Relaxed structures: P21 HfZrO4(001) [ferroelectric hafnia (100)] on P63mc ZnO(10-10)

2 cells of HfZrO4(001) on 3 of ZnO(10-10), with [010] along [0001]; the film is strained by +2.8% and −3.8% in the plane and +1.1% along its normal. The learned potential PET-MAD placed the film on the substrate, for up to three pairs of terminations. DFT then relaxed up to 6 Å on each side of the interface, with the rest of the substrate held and the rest of the film rigid, and the same atoms of each slab alone.

The interface (16 Hf, 112 O, 48 Zn and 16 Zr atoms), relaxed in r2SCAN+rVV10:
192
Lattice="0 5.2019 0 -9.6961 0 0 0 0 56" pbc="T T F"
O -8.083 3.217 6.59
O -4.851 3.217 6.59
O -1.619 3.217 6.59
Zn -8.087 5.027 6.914
Zn -4.855 5.027 6.914
Zn -1.623 5.027 6.914
Zn -6.467 2.608 7.392
Zn -3.235 2.608 7.392
Zn -0.003 2.608 7.392
O -6.471 0.644 7.519
O -3.239 0.644 7.519
O -0.007 0.644 7.519
O -6.465 3.235 9.348
O -3.233 3.235 9.348
O -0.001 3.235 9.348
Zn -6.465 5.194 9.421
Zn -3.233 5.194 9.421
Zn -0.001 5.194 9.421
O -8.081 0.644 10.298
O -4.849 0.644 10.298
O -1.617 0.644 10.298
Zn -8.081 2.624 10.266
Zn -4.849 2.624 10.266
Zn -1.617 2.624 10.266
Zn -8.08 0.002 12.152
Zn -4.848 0.002 12.152
Zn -1.616 0.002 12.152
O -8.08 3.228 12.152
O -4.848 3.228 12.152
O -1.616 3.228 12.152
O -6.464 0.627 13.085
O -3.232 0.627 13.085
O 0 0.627 13.085
Zn -6.464 2.603 13.085
Zn -3.232 2.603 13.085
Zn 0 2.603 13.085
Zn -6.464 0.002 14.951
Zn -3.232 0.002 14.951
Zn 0 0.002 14.951
O -6.464 3.228 14.951
O -3.232 3.228 14.951
O 0 3.228 14.951
O -8.08 0.627 15.884
O -4.848 0.627 15.884
O -1.616 0.627 15.884
Zn -8.08 2.603 15.884
Zn -4.848 2.603 15.884
Zn -1.616 2.603 15.884
Zn -8.08 0.002 17.75
Zn -4.848 0.002 17.75
Zn -1.616 0.002 17.75
O -8.08 3.228 17.75
O -4.848 3.228 17.75
O -1.616 3.228 17.75
O -6.464 0.627 18.683
O -3.232 0.627 18.683
O 0 0.627 18.683
Zn -6.464 2.603 18.683
Zn -3.232 2.603 18.683
Zn 0 2.603 18.683
Zn -6.464 0.002 20.549
Zn -3.232 0.002 20.549
Zn 0 0.002 20.549
O -6.464 3.228 20.549
O -3.232 3.228 20.549
O 0 3.228 20.549
O -8.08 0.627 21.482
O -4.848 0.627 21.482
O -1.616 0.627 21.482
Zn -8.08 2.603 21.482
Zn -4.848 2.603 21.482
Zn -1.616 2.603 21.482
Zn -4.928 0.03 23.339
O -1.557 3.217 23.318
O -8.071 3.253 23.344
O -4.9 3.262 23.327
Zn -1.549 5.183 23.333
Zn -8.068 0.034 23.404
O -3.232 0.634 24.127
Zn -3.235 2.595 24.098
Zn -9.659 2.552 24.268
O -0.002 0.573 24.384
O -6.46 0.706 24.383
Zn -6.485 2.691 24.35
O -3.165 3.225 25.924
Zn -3.269 5.178 25.921
O 0.001 3.118 26.125
O -6.454 3.43 26.188
Zn -6.35 0.222 26.323
Zn -0.038 5.094 26.303
Zn -1.645 2.421 26.856
Zn -4.76 2.822 26.963
O -1.794 0.356 27.145
O -8.121 0.688 27.146
O -4.603 0.881 27.133
Zn -8.039 2.769 27.217
O -9.028 3.941 28.646
O -4.306 3.919 28.586
O -6.856 2.086 28.808
O -2.084 2.293 28.759
Hf -3.154 0.453 28.879
Hf -8.017 0.435 29.262
Hf -5.51 3.033 29.914
Hf -0.738 3.193 29.882
O -1.816 4.906 30.211
O -4.313 1.377 30.345
O -6.606 4.762 30.335
O -9.211 1.541 30.429
O -9.197 4.223 31.311
O -4.38 4.049 31.364
O -6.54 2.177 31.603
O -1.663 2.308 31.589
Zr -5.396 0.473 32.072
Zr -0.607 0.559 32.076
Zr -7.96 3.202 32.593
Zr -3.115 3.185 32.638
O -6.997 4.965 33.097
O -2.189 5.014 33.068
O -9.303 1.795 33.474
O -4.458 1.776 33.485
O -9.3 4.417 33.905
O -4.443 4.416 33.918
O -7.025 2.404 34.35
O -2.178 2.404 34.35
Hf -8 0.533 34.864
Hf -3.152 0.533 34.864
Hf -5.379 3.135 35.231
Hf -0.531 3.135 35.231
O -6.355 5.001 35.746
O -1.507 5.001 35.746
O -8.909 1.817 36.263
O -4.061 1.817 36.263
O -8.907 4.419 36.459
O -4.059 4.419 36.459
O -6.337 2.429 36.992
O -1.489 2.429 36.992
Zr -5.38 0.528 37.517
Zr -0.532 0.528 37.517
Zr -7.996 3.128 37.883
Zr -3.148 3.128 37.883
O -7.04 5.033 38.408
O -2.192 5.033 38.408
O -9.317 1.818 38.942
O -4.469 1.818 38.942
O -9.317 4.418 39.136
O -4.469 4.418 39.136
O -7.024 2.404 39.656
O -2.176 2.404 39.656
Hf -7.999 0.533 40.169
Hf -3.151 0.533 40.169
Hf -5.378 3.135 40.537
Hf -0.529 3.135 40.537
O -6.354 5.001 41.051
O -1.506 5.001 41.051
O -8.908 1.817 41.568
O -4.06 1.817 41.568
O -8.906 4.419 41.763
O -4.058 4.419 41.763
O -6.336 2.429 42.297
O -1.488 2.429 42.297
Zr -5.379 0.528 42.822
Zr -0.531 0.528 42.822
Zr -7.995 3.128 43.188
Zr -3.147 3.128 43.188
O -7.039 5.033 43.713
O -2.191 5.033 43.713
O -9.304 1.823 44.192
O -4.456 1.823 44.192
O -9.302 4.418 44.527
O -4.454 4.418 44.527
O -6.995 2.35 44.941
O -2.147 2.35 44.941
Hf -7.985 0.57 45.49
Hf -3.137 0.57 45.49
Hf -5.412 3.145 45.86
Hf -0.564 3.145 45.86
O -6.488 4.85 46.439
O -1.64 4.85 46.439
O -8.998 1.804 46.775
O -4.15 1.804 46.775
O -9.032 4.391 47.317
O -4.184 4.391 47.317
O -6.469 2.196 47.583
O -1.621 2.196 47.583
Zr -5.443 0.577 48.262
Zr -0.595 0.577 48.262
Zr -7.955 3.115 48.47
Zr -3.107 3.115 48.47
O -6.704 4.548 49.225
O -1.856 4.548 49.225
O -9.084 1.77 49.406
O -4.236 1.77 49.406

The strained slab of P21 HfZrO4(001) [ferroelectric hafnia (100)] alone (16 Hf, 64 O and 16 Zr atoms), relaxed in r2SCAN+rVV10:
96
Lattice="0 5.2019 0 -9.6961 0 0 0 0 34.56" pbc="T T F"
O -9.094 4.348 6.913
O -4.245 4.348 6.913
O -6.696 1.928 7.122
O -1.847 1.928 7.122
Hf -7.958 0.495 7.816
Hf -3.11 0.495 7.817
Hf -5.44 3.172 8.055
Hf -0.592 3.171 8.055
O -6.505 4.768 8.715
O -1.657 4.768 8.716
O -9.008 1.778 8.958
O -4.16 1.778 8.957
O -9.016 4.397 9.516
O -4.168 4.397 9.516
O -6.432 2.298 9.879
O -1.584 2.297 9.879
Zr -5.411 0.538 10.452
Zr -0.563 0.537 10.452
Zr -7.977 3.167 10.801
Zr -3.128 3.167 10.801
O -7.03 4.997 11.362
O -2.182 4.996 11.362
O -9.298 1.828 11.802
O -4.449 1.828 11.802
O -9.318 4.439 12.12
O -4.47 4.439 12.12
O -7.023 2.419 12.597
O -2.175 2.419 12.597
Hf -7.997 0.548 13.111
Hf -3.149 0.548 13.111
Hf -5.376 3.15 13.478
Hf -0.528 3.15 13.478
O -6.352 5.016 13.992
O -1.504 5.016 13.992
O -8.906 1.832 14.509
O -4.058 1.832 14.509
O -8.904 4.434 14.705
O -4.056 4.434 14.705
O -6.335 2.444 15.239
O -1.486 2.444 15.239
Zr -5.377 0.543 15.764
Zr -0.529 0.543 15.764
Zr -7.993 3.143 16.13
Zr -3.145 3.143 16.13
O -7.038 5.048 16.654
O -2.19 5.048 16.654
O -9.314 1.833 17.189
O -4.466 1.833 17.189
O -9.314 4.433 17.383
O -4.466 4.433 17.383
O -7.022 2.419 17.902
O -2.174 2.419 17.902
Hf -7.996 0.548 18.416
Hf -3.148 0.548 18.416
Hf -5.375 3.15 18.783
Hf -0.527 3.15 18.783
O -6.351 5.016 19.298
O -1.503 5.016 19.298
O -8.905 1.832 19.814
O -4.057 1.832 19.814
O -8.903 4.434 20.01
O -4.055 4.434 20.01
O -6.333 2.444 20.544
O -1.485 2.444 20.544
Zr -5.376 0.543 21.069
Zr -0.528 0.543 21.069
Zr -7.992 3.143 21.435
Zr -3.144 3.143 21.435
O -7.036 5.048 21.959
O -2.188 5.048 21.959
O -9.301 1.838 22.439
O -4.453 1.838 22.439
O -9.299 4.433 22.774
O -4.451 4.433 22.774
O -6.992 2.365 23.188
O -2.144 2.365 23.188
Hf -7.982 0.585 23.737
Hf -3.134 0.585 23.737
Hf -5.409 3.16 24.107
Hf -0.561 3.16 24.107
O -6.485 4.865 24.686
O -1.637 4.865 24.686
O -8.996 1.818 25.022
O -4.147 1.818 25.022
O -9.029 4.406 25.564
O -4.181 4.406 25.564
O -6.467 2.211 25.829
O -1.619 2.211 25.829
Zr -5.44 0.591 26.509
Zr -0.592 0.591 26.509
Zr -7.953 3.13 26.717
Zr -3.105 3.13 26.717
O -6.701 4.563 27.472
O -1.853 4.563 27.472
O -9.081 1.785 27.653
O -4.233 1.785 27.653

The interface (16 Hf, 112 O, 48 Zn and 16 Zr atoms), relaxed in r2SCAN+rVV10:
192
Lattice="0 5.2019 0 -9.6961 0 0 0 0 56" pbc="T T F"
O -8.083 3.217 6.582
O -4.851 3.217 6.582
O -1.619 3.217 6.582
Zn -8.087 5.027 6.905
Zn -4.855 5.027 6.905
Zn -1.623 5.027 6.905
Zn -6.467 2.608 7.384
Zn -3.235 2.608 7.384
Zn -0.003 2.608 7.384
O -6.471 0.644 7.51
O -3.239 0.644 7.51
O -0.007 0.644 7.51
O -6.465 3.235 9.34
O -3.233 3.235 9.34
O -0.001 3.235 9.34
Zn -6.465 5.194 9.413
Zn -3.233 5.194 9.413
Zn -0.001 5.194 9.413
O -8.081 0.644 10.289
O -4.849 0.644 10.289
O -1.617 0.644 10.289
Zn -8.081 2.624 10.257
Zn -4.849 2.624 10.257
Zn -1.617 2.624 10.257
Zn -8.08 0.002 12.143
Zn -4.848 0.002 12.143
Zn -1.616 0.002 12.143
O -8.08 3.228 12.143
O -4.848 3.228 12.143
O -1.616 3.228 12.143
O -6.464 0.627 13.076
O -3.232 0.627 13.076
O 0 0.627 13.076
Zn -6.464 2.603 13.076
Zn -3.232 2.603 13.076
Zn 0 2.603 13.076
Zn -6.464 0.002 14.942
Zn -3.232 0.002 14.942
Zn 0 0.002 14.942
O -6.464 3.228 14.942
O -3.232 3.228 14.942
O 0 3.228 14.942
O -8.08 0.627 15.875
O -4.848 0.627 15.875
O -1.616 0.627 15.875
Zn -8.08 2.603 15.875
Zn -4.848 2.603 15.875
Zn -1.616 2.603 15.875
Zn -8.08 0.002 17.741
Zn -4.848 0.002 17.741
Zn -1.616 0.002 17.741
O -8.08 3.228 17.741
O -4.848 3.228 17.741
O -1.616 3.228 17.741
O -6.464 0.627 18.674
O -3.232 0.627 18.674
O 0 0.627 18.674
Zn -6.464 2.603 18.674
Zn -3.232 2.603 18.674
Zn 0 2.603 18.674
Zn -6.464 0.002 20.54
Zn -3.232 0.002 20.54
Zn 0 0.002 20.54
O -6.464 3.228 20.54
O -3.232 3.228 20.54
O 0 3.228 20.54
O -8.08 0.627 21.473
O -4.848 0.627 21.473
O -1.616 0.627 21.473
Zn -8.08 2.603 21.473
Zn -4.848 2.603 21.473
Zn -1.616 2.603 21.473
Zn -4.769 0.031 23.332
O -8.136 3.219 23.31
O -4.796 3.263 23.318
O -1.622 3.254 23.334
Zn -8.143 5.184 23.326
Zn -1.625 0.034 23.393
O -6.464 0.637 24.124
Zn -6.459 2.598 24.094
Zn -0.034 2.555 24.26
Zn -3.209 2.69 24.337
O -9.693 0.577 24.372
O -3.233 0.705 24.369
O -6.526 3.231 25.92
Zn -6.424 5.184 25.922
O -9.692 3.124 26.118
O -3.234 3.426 26.176
Zn -3.335 0.218 26.309
Zn -9.661 5.1 26.288
Zn -8.047 2.427 26.851
Zn -4.926 2.816 26.95
O -7.91 0.371 27.139
O -1.572 0.687 27.139
O -5.075 0.878 27.115
Zn -1.653 2.759 27.203
O -5.384 3.915 28.573
O -0.679 3.925 28.645
O -2.832 2.098 28.808
O -7.598 2.317 28.755
Zr -6.54 0.441 28.895
Zr -1.681 0.427 29.286
Zr -4.19 3.026 29.928
Zr -8.96 3.189 29.893
O -7.912 4.94 30.242
O -5.377 1.36 30.369
O -3.12 4.785 30.365
O -0.478 1.539 30.461
O -0.524 4.225 31.342
O -5.344 4.051 31.389
O -3.133 2.154 31.627
O -7.998 2.284 31.607
Hf -4.292 0.466 32.07
Hf -9.077 0.562 32.061
Hf -1.733 3.187 32.629
Hf -6.582 3.177 32.675
O -2.741 4.914 33.114
O -7.555 4.961 33.09
O -5.253 1.736 33.461
O -0.401 1.75 33.45
O -5.279 4.376 33.945
O -0.434 4.364 33.94
O -7.514 2.398 34.37
O -2.666 2.398 34.37
Zr -6.556 0.497 34.895
Zr -1.708 0.497 34.895
Zr -9.172 3.097 35.261
Zr -4.324 3.097 35.261
O -8.217 5.002 35.785
O -3.369 5.002 35.785
O -5.645 1.786 36.319
O -0.797 1.786 36.319
O -5.645 4.387 36.514
O -0.797 4.387 36.514
O -8.201 2.373 37.033
O -3.353 2.373 37.033
Hf -9.175 0.502 37.547
Hf -4.327 0.502 37.547
Hf -6.554 3.104 37.914
Hf -1.706 3.104 37.914
O -7.53 4.97 38.429
O -2.682 4.97 38.429
O -5.237 1.786 38.946
O -0.388 1.786 38.946
O -5.234 4.387 39.141
O -0.386 4.387 39.141
O -7.513 2.398 39.675
O -2.665 2.398 39.675
Zr -6.555 0.497 40.2
Zr -1.707 0.497 40.2
Zr -9.171 3.097 40.566
Zr -4.323 3.097 40.566
O -8.216 5.002 41.09
O -3.368 5.002 41.09
O -5.644 1.786 41.625
O -0.796 1.786 41.625
O -5.644 4.387 41.819
O -0.796 4.387 41.819
O -8.2 2.373 42.338
O -3.352 2.373 42.338
Hf -9.174 0.502 42.852
Hf -4.326 0.502 42.852
Hf -6.553 3.104 43.219
Hf -1.705 3.104 43.219
O -7.529 4.97 43.734
O -2.681 4.97 43.734
O -5.238 1.792 44.206
O -0.39 1.792 44.206
O -5.252 4.383 44.531
O -0.404 4.383 44.531
O -7.525 2.339 44.97
O -2.676 2.339 44.97
Zr -6.575 0.521 45.53
Zr -1.727 0.521 45.53
Zr -9.14 3.093 45.877
Zr -4.292 3.093 45.877
O -8.102 4.835 46.468
O -3.254 4.835 46.468
O -5.516 1.732 46.812
O -0.668 1.732 46.812
O -5.531 4.33 47.381
O -0.683 4.33 47.381
O -8.038 2.123 47.621
O -3.189 2.123 47.621
Hf -9.106 0.529 48.279
Hf -4.258 0.529 48.279
Hf -6.596 3.067 48.527
Hf -1.748 3.067 48.527
O -7.851 4.487 49.236
O -3.003 4.487 49.236
O -5.447 1.715 49.421
O -0.599 1.715 49.421

The strained slab of P21 HfZrO4(001) [ferroelectric hafnia (100)] alone (16 Hf, 64 O and 16 Zr atoms), relaxed in r2SCAN+rVV10:
96
Lattice="0 5.2019 0 -9.6961 0 0 0 0 34.56" pbc="T T F"
O -5.469 4.319 6.912
O -0.621 4.319 6.912
O -7.842 1.914 7.105
O -2.994 1.915 7.105
Zr -6.593 0.467 7.836
Zr -1.744 0.467 7.836
Zr -9.105 3.139 8.054
Zr -4.257 3.139 8.054
O -8.08 4.764 8.736
O -3.231 4.764 8.736
O -5.511 1.741 8.985
O -0.663 1.741 8.985
O -5.554 4.364 9.539
O -0.706 4.364 9.539
O -8.069 2.227 9.885
O -3.221 2.227 9.885
Hf -9.143 0.511 10.449
Hf -4.295 0.511 10.449
Hf -6.574 3.145 10.829
Hf -1.726 3.145 10.829
O -7.554 4.932 11.373
O -2.706 4.933 11.373
O -5.252 1.791 11.784
O -0.404 1.791 11.784
O -5.243 4.404 12.123
O -0.395 4.404 12.123
O -7.517 2.409 12.602
O -2.669 2.409 12.602
Zr -6.559 0.507 13.127
Zr -1.711 0.507 13.127
Zr -9.175 3.108 13.492
Zr -4.327 3.108 13.492
O -8.22 5.013 14.017
O -3.372 5.013 14.017
O -5.648 1.797 14.551
O -0.8 1.797 14.551
O -5.648 4.397 14.746
O -0.8 4.397 14.746
O -8.204 2.384 15.265
O -3.356 2.384 15.265
Hf -9.178 0.513 15.778
Hf -4.33 0.513 15.778
Hf -6.557 3.115 16.146
Hf -1.709 3.115 16.146
O -7.533 4.981 16.66
O -2.685 4.981 16.66
O -5.239 1.797 17.177
O -0.391 1.797 17.177
O -5.237 4.398 17.373
O -0.389 4.398 17.373
O -7.515 2.409 17.907
O -2.667 2.409 17.907
Zr -6.558 0.507 18.432
Zr -1.71 0.507 18.432
Zr -9.174 3.108 18.797
Zr -4.326 3.108 18.797
O -8.219 5.013 19.322
O -3.371 5.013 19.322
O -5.647 1.797 19.856
O -0.799 1.797 19.856
O -5.647 4.397 20.051
O -0.799 4.397 20.051
O -8.203 2.384 20.57
O -3.355 2.384 20.57
Hf -9.177 0.513 21.084
Hf -4.329 0.513 21.084
Hf -6.556 3.115 21.451
Hf -1.708 3.115 21.451
O -7.532 4.981 21.965
O -2.684 4.981 21.965
O -5.241 1.803 22.438
O -0.393 1.803 22.438
O -5.255 4.394 22.763
O -0.407 4.394 22.763
O -7.527 2.35 23.202
O -2.679 2.35 23.202
Zr -6.578 0.532 23.762
Zr -1.73 0.532 23.762
Zr -9.143 3.104 24.109
Zr -4.295 3.104 24.109
O -8.105 4.846 24.7
O -3.256 4.846 24.7
O -5.519 1.743 25.044
O -0.671 1.743 25.044
O -5.534 4.341 25.613
O -0.686 4.341 25.613
O -8.04 2.134 25.853
O -3.192 2.134 25.853
Hf -9.109 0.54 26.511
Hf -4.261 0.54 26.511
Hf -6.599 3.077 26.759
Hf -1.751 3.077 26.759
O -7.854 4.498 27.468
O -3.006 4.498 27.468
O -5.449 1.726 27.653
O -0.602 1.726 27.653
